Relaxed structures from a DFT study of BF3 adsorbed on TiN(111), with a full layer of O in the places of the next N

They can include metastable forms and reference structures, such as a clean host or a free molecule. Learned potentials proposed many of the starting structures, and made any amorphous part.

A slab (BF3N36O24Ti48), relaxed in r2SCAN+rVV10 with the first 48 atoms held:
112
Lattice="10.3475 0 0 -5.1737 8.9612 0 0 0 26" pbc="T T F"
O 1.725 0 5
O 6.898 0 5
O -0.862 1.494 5
O 4.311 1.494 5
O 1.725 2.987 5
O 6.898 2.987 5
O -0.862 4.481 5
O 4.311 4.481 5
O -3.449 5.974 5
O 1.725 5.974 5
O -0.862 7.468 5
O 4.311 7.468 5
Ti 3.449 0 5.95
Ti 8.623 0 5.95
Ti 0.862 1.494 5.95
Ti 6.036 1.494 5.95
Ti -1.725 2.987 5.95
Ti 3.449 2.987 5.95
Ti 0.862 4.481 5.95
Ti 6.036 4.481 5.95
Ti -1.725 5.974 5.95
Ti 3.449 5.974 5.95
Ti -4.311 7.468 5.95
Ti 0.862 7.468 5.95
N 0 0 7.17
N 5.174 0 7.17
N 2.587 1.494 7.17
N 7.761 1.494 7.17
N 0 2.987 7.17
N 5.174 2.987 7.17
N -2.587 4.481 7.17
N 2.587 4.481 7.17
N 0 5.974 7.17
N 5.174 5.974 7.17
N -2.587 7.468 7.17
N 2.587 7.468 7.17
Ti 1.725 0 8.389
Ti 6.898 0 8.389
Ti -0.862 1.494 8.389
Ti 4.311 1.494 8.389
Ti 1.725 2.987 8.389
Ti 6.898 2.987 8.389
Ti -0.862 4.481 8.389
Ti 4.311 4.481 8.389
Ti -3.449 5.974 8.389
Ti 1.725 5.974 8.389
Ti -0.862 7.468 8.389
Ti 4.311 7.468 8.389
N 3.45 0.001 9.609
N 8.625 0.002 9.609
N 0.862 1.496 9.609
N 6.036 1.494 9.61
N -1.724 2.99 9.609
N 3.449 2.988 9.61
N 0.863 4.483 9.609
N 6.036 4.481 9.609
N -1.724 5.976 9.609
N 3.451 5.976 9.609
N -4.31 7.469 9.609
N 0.864 7.469 9.61
Ti 0.003 0.002 10.821
Ti 5.174 0.001 10.82
Ti 2.587 1.494 10.82
Ti 7.762 1.496 10.814
Ti 0 2.993 10.819
Ti 5.174 2.987 10.819
Ti -2.586 4.485 10.822
Ti 2.588 4.483 10.814
Ti 0 5.978 10.82
Ti 5.177 5.976 10.821
Ti -2.585 7.47 10.822
Ti 2.592 7.47 10.819
N 1.726 0.004 12.059
N 6.9 0.003 12.058
N -0.862 1.496 12.058
N 4.314 1.498 12.058
N 1.726 2.99 12.058
N 6.899 2.988 12.058
N -0.859 4.481 12.059
N 4.312 4.483 12.058
N -3.448 5.976 12.06
N 1.727 5.975 12.058
N -0.86 7.471 12.059
N 4.31 7.47 12.059
Ti 3.458 0.015 13.293
Ti 8.632 0.01 13.307
Ti 0.872 1.501 13.31
Ti 6.043 1.507 13.306
Ti -1.717 3 13.304
Ti 3.457 2.999 13.304
Ti 0.867 4.493 13.306
Ti 6.046 4.498 13.309
Ti -1.716 5.981 13.288
Ti 3.456 5.987 13.306
Ti -4.309 7.478 13.286
Ti 0.863 7.48 13.307
O -0.001 0.007 14.225
O 5.18 0.001 14.224
O 2.585 1.499 14.224
O 7.761 1.494 14.226
O 0.002 2.987 14.226
O 5.174 2.989 14.225
O 2.587 4.482 14.226
O 7.758 4.477 14.225
O 0.007 5.977 14.225
O 5.172 5.97 14.225
O -2.584 7.471 14.247
O 2.586 7.469 14.226
B -2.585 7.468 16.626
F -1.928 6.329 16.683
F -3.901 7.469 16.684
F -1.926 8.607 16.685

A slab (BF3N36O24Ti48), relaxed in r2SCAN+rVV10 with the first 48 atoms held:
112
Lattice="10.3475 0 0 -5.1737 8.9612 0 0 0 26" pbc="T T F"
O 1.725 0 5
O 6.898 0 5
O -0.862 1.494 5
O 4.311 1.494 5
O 1.725 2.987 5
O 6.898 2.987 5
O -0.862 4.481 5
O 4.311 4.481 5
O -3.449 5.974 5
O 1.725 5.974 5
O -0.862 7.468 5
O 4.311 7.468 5
Ti 3.449 0 5.95
Ti 8.623 0 5.95
Ti 0.862 1.494 5.95
Ti 6.036 1.494 5.95
Ti -1.725 2.987 5.95
Ti 3.449 2.987 5.95
Ti 0.862 4.481 5.95
Ti 6.036 4.481 5.95
Ti -1.725 5.974 5.95
Ti 3.449 5.974 5.95
Ti -4.311 7.468 5.95
Ti 0.862 7.468 5.95
N 0 0 7.17
N 5.174 0 7.17
N 2.587 1.494 7.17
N 7.761 1.494 7.17
N 0 2.987 7.17
N 5.174 2.987 7.17
N -2.587 4.481 7.17
N 2.587 4.481 7.17
N 0 5.974 7.17
N 5.174 5.974 7.17
N -2.587 7.468 7.17
N 2.587 7.468 7.17
Ti 1.725 0 8.389
Ti 6.898 0 8.389
Ti -0.862 1.494 8.389
Ti 4.311 1.494 8.389
Ti 1.725 2.987 8.389
Ti 6.898 2.987 8.389
Ti -0.862 4.481 8.389
Ti 4.311 4.481 8.389
Ti -3.449 5.974 8.389
Ti 1.725 5.974 8.389
Ti -0.862 7.468 8.389
Ti 4.311 7.468 8.389
N 3.45 0.001 9.609
N 8.625 0.001 9.609
N 0.863 1.496 9.609
N 6.036 1.494 9.61
N -1.724 2.99 9.609
N 3.449 2.988 9.61
N 0.863 4.483 9.61
N 6.036 4.481 9.609
N -1.724 5.976 9.608
N 3.451 5.976 9.61
N -4.31 7.469 9.609
N 0.864 7.469 9.609
Ti 0.003 0.002 10.82
Ti 5.174 0.001 10.82
Ti 2.587 1.494 10.821
Ti 7.762 1.496 10.812
Ti 0.001 2.992 10.819
Ti 5.174 2.988 10.819
Ti -2.587 4.485 10.821
Ti 2.588 4.483 10.814
Ti 0 5.978 10.821
Ti 5.177 5.976 10.822
Ti -2.585 7.47 10.821
Ti 2.591 7.47 10.819
N 1.725 0.005 12.059
N 6.899 0.003 12.058
N -0.861 1.496 12.058
N 4.315 1.499 12.057
N 1.726 2.989 12.059
N 6.9 2.989 12.058
N -0.859 4.48 12.057
N 4.313 4.483 12.059
N -3.449 5.975 12.059
N 1.726 5.976 12.059
N -0.858 7.47 12.059
N 4.309 7.47 12.057
Ti 3.457 0.012 13.285
Ti 8.631 0.01 13.305
Ti 0.875 1.498 13.318
Ti 6.042 1.507 13.305
Ti -1.716 3 13.305
Ti 3.457 3 13.303
Ti 0.868 4.493 13.305
Ti 6.047 4.501 13.316
Ti -1.718 5.983 13.283
Ti 3.456 5.987 13.306
Ti -4.306 7.479 13.282
Ti 0.86 7.479 13.316
O -0.004 0.005 14.223
O 5.179 0.005 14.223
O 2.588 1.497 14.227
O 7.761 1.494 14.224
O 0.002 2.986 14.226
O 5.176 2.99 14.226
O 2.587 4.482 14.226
O 7.761 4.476 14.224
O 0.003 5.975 14.227
O 5.172 5.974 14.228
O -2.585 7.47 14.246
O 2.585 7.47 14.226
F -3.011 6.228 16.708
B -2.581 7.471 16.654
F -1.29 7.72 16.706
F -3.442 8.465 16.708

A slab (BF3N36O24Ti48), relaxed in r2SCAN+rVV10 with the first 48 atoms held:
112
Lattice="10.3475 0 0 -5.1737 8.9612 0 0 0 26" pbc="T T F"
O 1.725 0 5
O 6.898 0 5
O -0.862 1.494 5
O 4.311 1.494 5
O 1.725 2.987 5
O 6.898 2.987 5
O -0.862 4.481 5
O 4.311 4.481 5
O -3.449 5.974 5
O 1.725 5.974 5
O -0.862 7.468 5
O 4.311 7.468 5
Ti 3.449 0 5.95
Ti 8.623 0 5.95
Ti 0.862 1.494 5.95
Ti 6.036 1.494 5.95
Ti -1.725 2.987 5.95
Ti 3.449 2.987 5.95
Ti 0.862 4.481 5.95
Ti 6.036 4.481 5.95
Ti -1.725 5.974 5.95
Ti 3.449 5.974 5.95
Ti -4.311 7.468 5.95
Ti 0.862 7.468 5.95
N 0 0 7.17
N 5.174 0 7.17
N 2.587 1.494 7.17
N 7.761 1.494 7.17
N 0 2.987 7.17
N 5.174 2.987 7.17
N -2.587 4.481 7.17
N 2.587 4.481 7.17
N 0 5.974 7.17
N 5.174 5.974 7.17
N -2.587 7.468 7.17
N 2.587 7.468 7.17
Ti 1.725 0 8.389
Ti 6.898 0 8.389
Ti -0.862 1.494 8.389
Ti 4.311 1.494 8.389
Ti 1.725 2.987 8.389
Ti 6.898 2.987 8.389
Ti -0.862 4.481 8.389
Ti 4.311 4.481 8.389
Ti -3.449 5.974 8.389
Ti 1.725 5.974 8.389
Ti -0.862 7.468 8.389
Ti 4.311 7.468 8.389
N 3.45 0.001 9.609
N 8.625 0.002 9.61
N 0.862 1.496 9.609
N 6.036 1.494 9.61
N -1.724 2.99 9.61
N 3.449 2.988 9.61
N 0.863 4.483 9.61
N 6.036 4.481 9.609
N -1.724 5.976 9.609
N 3.451 5.976 9.61
N -4.31 7.469 9.609
N 0.865 7.469 9.609
Ti 0.004 0.002 10.821
Ti 5.174 0.001 10.82
Ti 2.587 1.494 10.821
Ti 7.762 1.496 10.812
Ti 0 2.992 10.819
Ti 5.174 2.988 10.819
Ti -2.587 4.485 10.822
Ti 2.588 4.483 10.812
Ti 0 5.979 10.822
Ti 5.178 5.977 10.823
Ti -2.586 7.47 10.822
Ti 2.591 7.47 10.819
N 1.725 0.005 12.059
N 6.899 0.002 12.059
N -0.861 1.496 12.059
N 4.315 1.499 12.057
N 1.726 2.989 12.059
N 6.9 2.989 12.059
N -0.859 4.479 12.058
N 4.313 4.483 12.059
N -3.449 5.975 12.06
N 1.726 5.976 12.059
N -0.858 7.471 12.059
N 4.309 7.471 12.058
Ti 3.456 0.012 13.283
Ti 8.631 0.009 13.305
Ti 0.876 1.496 13.319
Ti 6.043 1.508 13.306
Ti -1.716 3 13.306
Ti 3.458 3.001 13.305
Ti 0.867 4.492 13.304
Ti 6.048 4.502 13.316
Ti -1.719 5.984 13.281
Ti 3.455 5.988 13.305
Ti -4.305 7.478 13.281
Ti 0.858 7.479 13.319
O -0.003 0.005 14.225
O 5.179 0.005 14.225
O 2.589 1.5 14.225
O 7.762 1.494 14.225
O 0.002 2.986 14.226
O 5.176 2.99 14.226
O 2.587 4.482 14.225
O 7.762 4.476 14.226
O 0.006 5.974 14.225
O 5.169 5.973 14.226
O -2.585 7.471 14.246
O 2.584 7.47 14.226
B -2.576 7.478 16.648
F -3.235 6.34 16.706
F -1.261 7.476 16.698
F -3.232 8.618 16.701

A slab (BF3N36O24Ti48), relaxed in rev-vdW-DF2 with the first 48 atoms held:
112
Lattice="10.362 0 0 -5.181 8.9737 0 0 0 26.0364" pbc="T T F"
O 1.727 0 5.007
O 6.908 0 5.007
O -0.863 1.496 5.007
O 4.317 1.496 5.007
O 1.727 2.991 5.007
O 6.908 2.991 5.007
O -0.863 4.487 5.007
O 4.317 4.487 5.007
O -3.454 5.982 5.007
O 1.727 5.982 5.007
O -0.863 7.479 5.007
O 4.317 7.479 5.007
Ti 3.454 0 5.958
Ti 8.635 0 5.958
Ti 0.863 1.496 5.958
Ti 6.045 1.496 5.958
Ti -1.727 2.991 5.958
Ti 3.454 2.991 5.958
Ti 0.863 4.487 5.958
Ti 6.045 4.487 5.958
Ti -1.727 5.982 5.958
Ti 3.454 5.982 5.958
Ti -4.317 7.479 5.958
Ti 0.863 7.479 5.958
N 0 0 7.18
N 5.181 0 7.18
N 2.591 1.496 7.18
N 7.772 1.496 7.18
N 0 2.991 7.18
N 5.181 2.991 7.18
N -2.591 4.487 7.18
N 2.591 4.487 7.18
N 0 5.982 7.18
N 5.181 5.982 7.18
N -2.591 7.479 7.18
N 2.591 7.479 7.18
Ti 1.727 0 8.401
Ti 6.908 0 8.401
Ti -0.863 1.496 8.401
Ti 4.317 1.496 8.401
Ti 1.727 2.991 8.401
Ti 6.908 2.991 8.401
Ti -0.863 4.487 8.401
Ti 4.317 4.487 8.401
Ti -3.454 5.982 8.401
Ti 1.727 5.982 8.401
Ti -0.863 7.479 8.401
Ti 4.317 7.479 8.401
N 3.456 0.002 9.622
N 8.635 0.002 9.621
N 0.866 1.497 9.622
N 6.046 1.497 9.621
N -1.726 2.993 9.621
N 3.456 2.993 9.622
N 0.864 4.488 9.622
N 6.045 4.489 9.622
N -1.726 5.984 9.622
N 3.454 5.985 9.622
N -4.317 7.48 9.622
N 0.864 7.479 9.622
Ti 0.001 0.004 10.835
Ti 5.184 0.003 10.836
Ti 2.594 1.499 10.834
Ti 7.773 1.498 10.836
Ti 0.001 2.993 10.835
Ti 5.184 2.994 10.835
Ti -2.589 4.488 10.835
Ti 2.592 4.49 10.831
Ti 0.001 5.984 10.834
Ti 5.181 5.987 10.834
Ti -2.589 7.481 10.83
Ti 2.591 7.482 10.836
N 1.729 0.002 12.072
N 6.909 0.002 12.073
N -0.861 1.498 12.072
N 4.316 1.498 12.073
N 1.728 2.994 12.072
N 6.909 2.995 12.073
N -0.861 4.491 12.072
N 4.318 4.489 12.073
N -3.453 5.985 12.072
N 1.728 5.984 12.073
N -0.863 7.48 12.073
N 4.32 7.478 12.072
Ti 3.461 0.012 13.322
Ti 8.641 0.008 13.305
Ti 0.865 1.507 13.324
Ti 6.048 1.505 13.306
Ti -1.72 3.003 13.308
Ti 3.462 3.001 13.322
Ti 0.869 4.498 13.321
Ti 6.053 4.494 13.324
Ti -1.721 5.993 13.322
Ti 3.46 5.995 13.322
Ti -4.313 7.49 13.322
Ti 0.872 7.492 13.324
O 0.004 0.003 14.251
O 2.59 1.497 14.252
O 7.773 1.498 14.27
O 0.003 2.992 14.251
O 5.181 2.996 14.251
O -2.592 4.49 14.251
O 2.591 4.488 14.252
O 0 5.984 14.252
O 5.182 5.983 14.253
O -2.59 7.479 14.252
O 2.589 7.477 14.252
O -0.001 8.972 14.252
B 7.779 1.495 16.817
F 8.436 0.345 16.854
F 6.454 1.502 16.858
F 8.447 2.639 16.855

A slab (BF3N36O24Ti48), relaxed in vdW-DF2 with the first 48 atoms held:
112
Lattice="10.6041 0 0 -5.3021 9.1834 0 0 0 26.6448" pbc="T T F"
O 1.768 0 5.124
O 7.069 0 5.124
O -0.883 1.531 5.124
O 4.418 1.531 5.124
O 1.768 3.061 5.124
O 7.069 3.061 5.124
O -0.883 4.592 5.124
O 4.418 4.592 5.124
O -3.535 6.122 5.124
O 1.768 6.122 5.124
O -0.883 7.653 5.124
O 4.418 7.653 5.124
Ti 3.534 0 6.098
Ti 8.837 0 6.098
Ti 0.883 1.531 6.098
Ti 6.186 1.531 6.098
Ti -1.768 3.061 6.098
Ti 3.534 3.061 6.098
Ti 0.883 4.592 6.098
Ti 6.186 4.592 6.098
Ti -1.768 6.122 6.098
Ti 3.534 6.122 6.098
Ti -4.418 7.653 6.098
Ti 0.883 7.653 6.098
N 0 0 7.348
N 5.302 0 7.348
N 2.651 1.531 7.348
N 7.953 1.531 7.348
N 0 3.061 7.348
N 5.302 3.061 7.348
N -2.651 4.592 7.348
N 2.651 4.592 7.348
N 0 6.122 7.348
N 5.302 6.122 7.348
N -2.651 7.653 7.348
N 2.651 7.653 7.348
Ti 1.768 0 8.597
Ti 7.069 0 8.597
Ti -0.883 1.531 8.597
Ti 4.418 1.531 8.597
Ti 1.768 3.061 8.597
Ti 7.069 3.061 8.597
Ti -0.883 4.592 8.597
Ti 4.418 4.592 8.597
Ti -3.535 6.122 8.597
Ti 1.768 6.122 8.597
Ti -0.883 7.653 8.597
Ti 4.418 7.653 8.597
N 3.536 0.001 9.847
N 8.837 0.001 9.846
N 0.886 1.532 9.846
N 6.186 1.532 9.846
N -1.767 3.062 9.846
N 3.536 3.062 9.847
N 0.884 4.592 9.847
N 6.185 4.594 9.847
N -1.767 6.123 9.847
N 3.535 6.124 9.847
N -4.418 7.654 9.847
N 0.884 7.653 9.846
Ti 0 0.003 11.086
Ti 5.305 0.001 11.087
Ti 2.655 1.532 11.086
Ti 7.954 1.532 11.085
Ti 0 3.061 11.086
Ti 5.304 3.063 11.086
Ti -2.651 4.592 11.086
Ti 2.652 4.593 11.08
Ti -0.001 6.122 11.085
Ti 5.301 6.127 11.086
Ti -2.65 7.654 11.08
Ti 2.65 7.655 11.087
N 1.769 0.002 12.35
N 7.071 3.065 12.35
N -0.881 4.596 12.349
N 4.419 4.594 12.35
N -3.533 6.125 12.35
N 1.769 6.124 12.35
N -0.883 7.655 12.35
N 7.07 0.001 12.35
N -0.881 1.534 12.35
N 4.417 1.533 12.35
N 1.769 3.064 12.35
N 4.421 7.653 12.35
Ti 3.544 0.017 13.64
Ti 8.845 0.013 13.618
Ti 0.886 1.547 13.648
Ti 6.193 1.544 13.619
Ti -1.759 3.076 13.623
Ti 3.546 3.075 13.64
Ti 0.892 4.607 13.639
Ti 6.198 4.602 13.647
Ti -1.758 6.137 13.64
Ti 3.544 6.138 13.641
Ti -4.412 7.67 13.64
Ti 0.895 7.673 13.647
O 0.006 0.005 14.558
O 2.651 1.533 14.559
O 7.955 1.534 14.573
O 0.005 3.063 14.559
O 5.303 3.069 14.558
O -2.652 4.598 14.558
O 2.653 4.594 14.559
O 0.001 6.126 14.559
O 5.305 6.124 14.559
O -2.65 7.655 14.559
O 2.649 7.652 14.559
O 0 9.181 14.559
F 8.623 0.377 17.23
F 6.611 1.503 17.226
B 7.943 1.522 17.201
F 8.593 2.683 17.237
